Relaxed point defects in TlIn2AlS4 (C2/c)

Each is one defect in a periodic cell, named by the atoms that it adds and removes. Nearby atoms may have rearranged, and its site needn't be the most stable one. Unless it was free, the lattice is the bulk crystal's, which may come from another functional.

Tl in place of one S atom (Al8In16S31Tl9, charge -3), relaxed in r2SCAN:
64
Lattice="10.6858 0 -0.2759 0 10.7013 0 -2.2947 0 15.2561" pbc="T T T"
S 9.793 2.919 0.757
S 6.872 5.81 0.95
S 4.614 8.55 1.096
S 1.829 0.709 1.255
Tl 5.07 3.435 1.513
In 7.327 1.522 1.643
Tl 9.088 9.727 1.558
In 2.718 5.242 1.86
Tl 0.605 7.442 1.898
In 9.201 5.136 2.195
Al 5.902 7.241 2.369
Al 0.547 2.059 2.53
In 3.326 10.011 2.617
S 7.444 8.295 3.659
S 4.859 0.84 3.783
S 1.629 3.555 3.796
S 7.693 3.475 3.901
S 4.72 6.039 3.897
S -0.476 0.747 4.105
S 2.129 8.694 4.354
Al 8.887 2.067 5.143
In 6.182 9.943 5.062
In 0.123 5.352 5.367
Al 3.56 7.311 5.389
In 7.414 5.904 5.597
Tl 4.513 3.407 5.679
In 1.687 1.432 5.842
Tl -0.569 8.751 5.855
S 7.733 0.595 6.405
S 2.479 5.826 6.647
S 5.004 8.483 6.677
S -0.439 3.124 6.879
S 8.765 7.578 8.316
S 5.996 4.703 8.43
S 3.505 2.22 8.532
S 0.667 10.043 8.513
Tl 8.918 1.827 9.061
In 6.516 9.646 9.124
In 1.208 4.3 9.171
Tl 3.597 7.143 9.162
In 7.585 5.976 9.798
In 2.252 0.601 9.917
Al 4.9 3.366 9.851
Al -0.471 8.687 9.891
S 8.973 4.399 11.031
S 6.362 2.168 11.052
S 0.992 7.464 11.071
S 3.657 9.737 11.147
S 3.692 4.663 11.265
S 6.286 7.449 11.307
S 0.912 2.058 11.4
S -1.609 9.968 11.378
In 5.027 0.589 12.41
Al 7.791 8.652 12.443
Al 2.393 3.299 12.534
In -0.307 5.938 12.544
In 5.961 4.224 13.224
In 0.71 9.549 13.207
Tl 3.467 7.126 13.8
S 6.698 10.1 13.755
Tl -1.706 1.756 13.898
S 3.765 2.128 13.868
S 1.301 4.694 13.906
S -1.492 7.51 14.042

Tl in place of one S atom (Al8In16S31Tl9, charge +2, atomic moments summing to 0.6 μB), relaxed in r2SCAN:
64
Lattice="10.6858 0 -0.2759 0 10.7013 0 -2.2947 0 15.2561" pbc="T T T"
S 9.915 3.023 0.81
S 6.998 5.877 0.856
S 4.654 8.483 0.912
S 1.749 0.587 1.004
In 7.743 0.89 1.189
In 2.579 6.519 1.183
Tl 10.114 8.637 1.652
Tl 4.661 3.396 1.84
In 8.668 4.645 2.161
Al 6.037 7.311 2.282
In 3.39 10.065 2.326
Al 0.651 1.913 2.445
S 7.503 8.545 3.463
S 9.86 6.189 3.614
S 4.688 0.819 3.839
S 2.06 3.013 3.788
S 4.917 6.098 3.83
S -0.542 0.615 3.906
S 7.369 3.373 3.914
In 1.548 5.461 3.855
S 2.113 8.684 3.986
Al 8.466 1.633 4.582
In 6.195 9.932 4.974
Al 3.576 7.365 5.148
In 7.56 6.152 5.51
In 2.744 0.051 5.848
Tl 4.689 3.605 5.954
Tl -0.51 8.788 6.103
S 7.766 0.561 6.344
S 2.328 5.928 6.294
Tl 0.833 2.468 6.446
S 4.664 8.779 6.549
S 8.662 7.711 8.453
S 3.448 2.22 8.553
S 5.858 4.863 8.575
S 0.53 10.194 8.703
Tl 3.434 7.081 9.046
Tl 8.739 1.814 9.262
In 6.379 9.694 9.408
In 0.884 4.448 9.647
Al 4.771 3.428 9.918
In 7.52 6.083 9.921
In 2.195 0.713 10.051
Al -0.564 8.77 10.064
S 6.246 2.227 11.132
S 0.913 7.471 11.167
S 3.6 9.85 11.304
S -1.691 4.52 11.385
S 3.508 4.689 11.356
S 6.263 7.568 11.486
S 0.897 2.157 11.63
S -1.701 10.076 11.569
In 4.952 0.698 12.611
Al 7.725 8.785 12.693
Al 2.35 3.393 12.826
In -0.382 6.069 12.76
In 5.968 4.368 13.258
Tl 3.647 7.301 13.305
In 0.799 9.79 13.301
Tl -1.72 1.993 13.59
S 6.586 10.205 14.034
S 3.793 2.276 14.151
S 1.189 4.791 14.18
S -1.573 7.587 14.296

Tl in place of one S atom (Al8In16S31Tl9, charge -2, atomic moments summing to 0.5 μB), relaxed in r2SCAN:
64
Lattice="10.6858 0 -0.2759 0 10.7013 0 -2.2947 0 15.2561" pbc="T T T"
S 9.787 2.899 0.779
S 6.898 5.777 0.966
S 4.642 8.532 1.062
S 1.8 0.654 1.215
Tl 5.059 3.463 1.491
Tl 9.105 9.784 1.516
In 7.399 1.587 1.687
In 2.671 5.35 1.913
Tl 0.434 7.425 1.87
In 9.169 5.059 2.231
Al 5.927 7.24 2.355
Al 0.583 2.034 2.512
In 3.343 9.999 2.572
S 7.467 8.321 3.62
S 1.703 3.536 3.742
S 4.836 0.844 3.766
S 7.661 3.462 3.908
S 4.737 6.008 3.863
S -0.486 0.754 4.084
S 2.108 8.613 4.234
In 6.181 9.955 5.039
Al 8.884 2.06 5.144
In 0.136 5.319 5.335
Al 3.547 7.29 5.339
In 7.389 5.983 5.624
Tl 4.534 3.391 5.705
In 1.686 1.403 5.865
Tl -0.536 8.767 5.904
S 7.738 0.583 6.398
S 2.451 5.834 6.613
S 5.002 8.455 6.612
S -0.42 3.123 6.845
S 8.777 7.565 8.331
S 5.981 4.718 8.439
S 3.481 2.219 8.538
S 0.679 10.034 8.542
Tl 8.923 1.829 9.067
In 6.516 9.628 9.145
In 1.199 4.309 9.212
Tl 3.579 7.167 9.152
Al 4.882 3.368 9.849
In 7.587 5.968 9.813
Al -0.466 8.676 9.916
In 2.252 0.606 9.951
S 6.347 2.166 11.048
S 8.977 4.397 11.057
S 0.993 7.457 11.109
S 3.643 9.746 11.202
S 3.674 4.663 11.273
S 6.281 7.445 11.319
S 0.919 2.063 11.447
S -1.62 9.966 11.385
In 5.018 0.611 12.441
Al 7.785 8.651 12.456
Al 2.398 3.308 12.581
In -0.311 5.937 12.583
In 6.007 4.259 13.175
In 0.728 9.566 13.229
Tl 3.527 7.122 13.735
Tl -1.697 1.768 13.813
S 6.699 10.111 13.763
S 3.787 2.162 13.92
S 1.303 4.703 13.96
S -1.505 7.51 14.069

In in place of one S atom (Al8In17S31Tl8, charge +1), relaxed in r2SCAN:
64
Lattice="10.6858 0 -0.2759 0 10.7013 0 -2.2947 0 15.2561" pbc="T T T"
S 10.032 3.088 0.721
S 6.899 5.85 0.698
S 4.415 8.3 0.948
S 1.641 0.412 1.017
In 2.792 6.198 1.292
Tl 9.833 8.995 1.261
In 7.869 1.345 1.572
Tl 4.858 3.103 1.832
In 8.88 5.027 1.923
Al 5.969 7.194 2.217
Al 0.684 1.913 2.405
In 3.163 9.861 2.456
In 0.508 6.342 3.082
S 7.5 8.314 3.422
S 10.039 0.69 3.522
S 4.666 5.911 3.568
S 4.626 0.65 3.728
S 2.204 2.944 3.672
S 7.672 3.546 3.669
S 1.905 8.373 4.107
Al 8.917 2.117 4.9
In 6.219 9.907 4.854
In 0.969 4.647 5.209
Al 3.55 7.126 5.162
In 7.087 6.248 5.696
In 1.836 0.977 5.759
Tl 4.994 3.23 5.902
S 7.639 0.746 6.179
Tl -0.697 9.115 6.154
S 5.009 8.344 6.364
S -0.331 3.054 6.629
S 2.799 5.618 6.623
S 8.724 7.634 8.424
S 3.334 2.351 8.57
S 5.896 4.833 8.571
S 0.525 10.205 8.725
Tl 8.87 1.889 8.986
Tl 3.605 7.25 9.122
In 6.441 9.728 9.34
In 1.089 4.431 9.454
Al 4.766 3.437 9.924
In 7.556 6.038 9.919
In 2.178 0.763 10.064
Al -0.558 8.755 10.054
S 6.239 2.184 11.07
S 8.954 4.489 11.188
S 0.915 7.516 11.211
S 8.915 10.061 11.201
S 3.597 9.891 11.277
S 3.566 4.744 11.385
S 6.257 7.541 11.432
S 0.909 2.222 11.652
In 4.929 0.737 12.606
Al 7.715 8.766 12.63
In -0.408 6.081 12.741
Al 2.379 3.445 12.833
In 6.05 4.356 13.203
Tl 3.666 7.385 13.286
In 0.697 9.747 13.314
Tl -1.747 1.936 13.524
S 6.562 10.17 13.954
S 3.79 2.309 14.136
S 1.196 4.877 14.221
S -1.566 7.643 14.269

In in place of one S atom (Al8In17S31Tl8, charge +3), relaxed in r2SCAN:
64
Lattice="10.6858 0 -0.2759 0 10.7013 0 -2.2947 0 15.2561" pbc="T T T"
S 9.825 2.975 0.688
S 7.368 6.308 0.729
S 4.605 8.489 0.975
S 1.856 0.716 1.087
In 3.173 6.331 1.114
Tl 9.549 8.7 1.213
In 7.823 1.155 1.574
Tl 4.482 2.731 1.619
In 8.875 4.876 2.068
Al 6.128 7.332 2.276
Al 0.583 2.016 2.416
In 0.8 5.981 2.491
In 3.048 9.809 2.486
S 1.895 3.619 3.424
S 4.772 5.894 3.393
S 7.501 3.422 3.565
S 7.528 8.461 3.597
S 4.372 0.651 3.911
S -0.509 0.793 3.94
S 1.83 8.139 3.981
Al 8.846 2.155 4.871
In 6.163 10.008 4.919
Al 3.581 7.046 4.974
In 1.239 4.062 5.739
Tl 5.228 3.19 5.902
In 7.172 6.272 5.942
Tl -0.725 9.175 6.09
S 7.583 0.831 6.226
In 2.629 10.588 6.228
S 4.799 8.413 6.315
S 2.807 5.665 6.573
S -0.865 3.524 6.669
S 3.363 2.258 8.445
S 8.705 7.597 8.384
S 5.904 4.842 8.54
S 0.486 10.259 8.726
Tl 8.843 1.88 9.073
Tl 3.594 7.26 9.229
In 6.381 9.772 9.39
In 0.826 4.603 9.655
Al 4.741 3.401 9.833
In 7.534 6.05 9.932
Al -0.584 8.751 10.007
In 2.147 0.829 10.053
S 6.204 2.168 11.026
S 0.881 7.499 11.182
S 8.9 10.045 11.167
S 3.56 4.726 11.294
S 3.519 9.928 11.319
S 6.238 7.558 11.433
S -1.7 4.522 11.464
S 0.9 2.253 11.681
In 4.924 0.745 12.614
Al 7.702 8.787 12.63
Al 2.436 3.455 12.797
In -0.452 6.145 12.792
In 6.063 4.378 13.152
Tl 3.7 7.371 13.226
In 0.778 9.851 13.228
Tl -1.809 1.868 13.529
S 6.587 10.217 13.961
S 3.844 2.366 14.146
S 1.247 4.908 14.176
S -1.607 7.679 14.304

In in place of one S atom (Al8In17S31Tl8, charge -1), relaxed in r2SCAN:
64
Lattice="10.6858 0 -0.2759 0 10.7013 0 -2.2947 0 15.2561" pbc="T T T"
S 9.976 3.134 0.674
S 6.927 5.767 0.725
S 4.237 8.219 0.832
S 1.62 0.422 1.01
Tl 9.91 8.901 1.408
In 7.793 1.473 1.6
Tl 4.859 3.306 1.591
In 2.237 6.036 1.816
In 9.085 5.143 2.073
Al 5.823 7.186 2.057
Al 0.637 1.963 2.337
In 3.18 9.823 2.392
S 7.218 8.568 3.134
S 9.953 0.718 3.389
S 4.527 0.753 3.623
S 2.09 3.094 3.596
S 4.764 5.885 3.602
S 7.688 3.53 3.745
S 2.002 8.259 4.02
In 10.005 6.935 4.173
In 6.094 10.016 4.786
Al 8.894 2.061 4.911
In 0.814 4.689 5.227
Al 3.607 7.1 5.151
In 7.145 6.456 5.45
In 1.988 1.109 5.723
Tl 5.06 3.284 5.757
Tl -0.464 9.543 6.071
S 7.574 0.719 6.17
S 5.054 8.368 6.346
S -0.242 2.806 6.643
S 2.873 5.542 6.572
S 8.812 7.639 8.414
S 5.995 4.811 8.513
S 3.433 2.282 8.571
S 0.628 10.181 8.806
Tl 8.966 1.84 8.982
Tl 3.652 7.202 9.06
In 1.218 4.339 9.332
In 6.547 9.674 9.308
Al 4.867 3.419 9.877
In 7.626 6.041 9.889
In 2.287 0.714 10.117
Al -0.498 8.737 10.086
S 6.326 2.179 11.057
S 8.928 10.027 11.214
S 3.623 4.739 11.275
S 0.961 7.514 11.269
S 3.706 9.842 11.297
S -1.69 4.484 11.449
S 6.286 7.508 11.409
S 0.927 2.218 11.536
In 5.036 0.71 12.593
Al 7.715 8.735 12.638
Al 2.394 3.447 12.704
In -0.341 6.027 12.772
In 6.032 4.359 13.236
Tl 3.617 7.283 13.406
In 0.663 9.663 13.423
Tl -1.666 1.924 13.544
S 3.809 2.307 14.015
S 6.61 10.145 13.999
S 1.3 4.796 14.128
S -1.553 7.613 14.252

In in place of one S atom (Al8In17S31Tl8, charge -3), relaxed in r2SCAN:
64
Lattice="10.6858 0 -0.2759 0 10.7013 0 -2.2947 0 15.2561" pbc="T T T"
S 9.767 2.813 0.749
S 6.816 5.778 0.92
S 4.51 8.42 1.118
S 1.697 0.508 1.261
Tl 5.068 3.412 1.459
In 7.32 1.371 1.564
Tl 9.232 9.59 1.589
In 2.722 5.262 1.925
In 9.113 5.034 2.088
In 0.503 7.206 2.405
Al 5.878 7.19 2.385
Al 0.508 1.944 2.528
In 3.301 9.946 2.622
S 7.431 8.288 3.628
S 4.887 0.778 3.713
S 1.739 3.369 3.741
S 7.604 3.453 3.819
S 4.745 5.978 3.949
S -0.557 0.714 4.149
S 2.275 8.791 4.56
Al 8.817 2.113 5.111
In 0.357 5.294 5.111
In 6.193 9.921 5.07
Al 3.649 7.271 5.469
In 7.436 5.913 5.571
Tl 4.801 3.191 5.659
Tl -0.492 8.648 5.805
In 1.662 1.414 5.885
S 7.57 0.759 6.421
S 2.496 5.807 6.68
S 5.201 8.351 6.718
S -0.51 3.268 6.767
S 8.785 7.6 8.321
S 5.983 4.771 8.411
S 3.47 2.268 8.513
S 0.65 10.075 8.517
Tl 8.971 1.877 9.037
In 1.19 4.368 9.098
In 6.536 9.686 9.145
Tl 3.583 7.198 9.209
Al 4.886 3.411 9.81
In 7.587 6.01 9.796
In 2.235 0.644 9.919
Al -0.471 8.716 9.907
S 6.359 2.205 10.994
S 8.94 4.442 11.079
S 0.97 7.488 11.107
S 3.665 9.78 11.118
S 3.687 4.706 11.236
S 6.29 7.478 11.32
S 0.894 2.094 11.397
S -1.616 9.992 11.396
In 5.035 0.633 12.376
Al 2.378 3.347 12.505
Al 7.787 8.679 12.478
In -0.352 5.99 12.6
In 5.989 4.264 13.146
In 0.658 9.556 13.253
S 3.768 2.176 13.821
Tl 3.437 7.151 13.772
S 6.683 10.153 13.752
Tl -1.7 1.742 13.887
S 1.305 4.735 13.898
S -1.509 7.565 14.125

In in place of one S atom (Al8In17S31Tl8, charge +2, atomic moments summing to 0.6 μB), loosely relaxed in r2SCAN:
64
Lattice="10.6858 0 -0.2759 0 10.7013 0 -2.2947 0 15.2561" pbc="T T T"
S 10.018 3.081 0.733
S 7.114 5.978 0.753
S 4.481 8.324 0.93
S 1.617 0.38 1.026
In 2.912 6.226 1.203
Tl 9.846 8.928 1.219
In 7.852 1.237 1.527
Tl 4.867 3.079 1.823
In 8.874 4.869 2.064
Al 6.028 7.238 2.243
Al 0.656 1.882 2.398
In 3.167 9.842 2.445
In 0.622 6.341 2.91
S 10.037 0.66 3.532
S 4.682 5.909 3.512
S 7.519 8.383 3.456
S 2.151 3.027 3.615
S 4.589 0.657 3.729
S 7.586 3.466 3.698
S 1.897 8.35 4.09
Al 8.875 2.054 4.902
In 6.181 9.924 4.884
Al 3.56 7.124 5.106
In 0.936 4.586 5.199
In 1.811 0.993 5.796
In 7.1 6.292 5.755
Tl 5 3.205 5.961
S 7.612 0.729 6.224
Tl -0.724 9.061 6.167
S 4.994 8.311 6.363
S -0.39 3.073 6.6
S 2.691 5.663 6.552
S 8.712 7.644 8.415
S 3.332 2.342 8.576
S 5.876 4.843 8.566
S 0.526 10.216 8.717
Tl 8.842 1.908 9.04
Tl 3.559 7.278 9.142
In 6.409 9.749 9.351
In 1.086 4.428 9.495
Al 4.76 3.438 9.927
In 7.544 6.049 9.91
Al -0.567 8.768 10.044
In 2.174 0.761 10.076
S 6.238 2.187 11.074
S 8.949 4.499 11.178
S 0.915 7.533 11.202
S 8.905 10.075 11.193
S 3.597 9.897 11.304
S 3.568 4.751 11.389
S 6.255 7.544 11.44
S 0.919 2.236 11.67
In 4.938 0.746 12.626
Al 7.723 8.768 12.628
In -0.411 6.097 12.72
Al 2.405 3.445 12.845
In 6.075 4.395 13.203
Tl 3.7 7.397 13.271
In 0.702 9.762 13.307
Tl -1.729 1.952 13.487
S 6.577 10.165 13.974
S 3.807 2.319 14.163
S 1.187 4.882 14.216
S -1.553 7.648 14.266

In in place of one S atom (Al8In17S31Tl8, charge -2, atomic moments summing to 0.6 μB), relaxed in r2SCAN:
64
Lattice="10.6858 0 -0.2759 0 10.7013 0 -2.2947 0 15.2561" pbc="T T T"
S 9.806 2.928 0.812
S 6.959 5.775 0.969
S 4.609 8.463 1.048
S 1.748 0.609 1.208
Tl 5.139 3.398 1.509
Tl 9.277 9.705 1.519
In 7.477 1.492 1.628
In 2.725 5.293 1.87
In 0.455 7.283 1.889
In 9.167 5.051 2.26
Al 5.942 7.22 2.343
Al 0.589 2.015 2.532
In 3.301 9.939 2.54
S 7.47 8.331 3.593
S 4.779 0.793 3.739
S 1.739 3.503 3.744
S 7.666 3.469 3.912
S 4.768 5.975 3.857
S -0.473 0.746 4.118
S 2.057 8.493 4.157
In 6.17 9.948 5.011
Al 8.878 2.063 5.146
In 0.165 5.286 5.306
Al 3.543 7.242 5.309
In 7.342 6.034 5.627
Tl 4.62 3.32 5.676
In 1.705 1.416 5.867
Tl -0.545 8.761 5.907
S 7.694 0.602 6.388
S 2.462 5.792 6.601
S 4.981 8.438 6.574
S -0.42 3.125 6.848
S 5.966 4.747 8.445
S 8.784 7.566 8.361
S 3.452 2.249 8.547
S 0.656 10.044 8.562
Tl 8.931 1.835 9.067
Tl 3.559 7.184 9.132
In 1.203 4.327 9.2
In 6.529 9.619 9.162
Al 4.87 3.388 9.85
In 7.577 5.973 9.833
In 2.236 0.623 9.96
Al -0.472 8.688 9.952
S 6.336 2.169 11.03
S 8.952 4.406 11.096
S 0.987 7.477 11.152
S 3.632 9.755 11.199
S 3.669 4.685 11.28
S 6.272 7.452 11.344
S -1.642 9.974 11.413
S 0.901 2.085 11.45
In 5.009 0.62 12.434
Al 7.77 8.657 12.493
Al 2.384 3.329 12.581
In -0.331 5.955 12.61
In 6.01 4.259 13.172
In 0.708 9.579 13.275
Tl 3.566 7.126 13.699
Tl -1.716 1.785 13.801
S 6.675 10.123 13.78
S 3.777 2.172 13.906
S 1.298 4.723 13.969
S -1.528 7.516 14.123
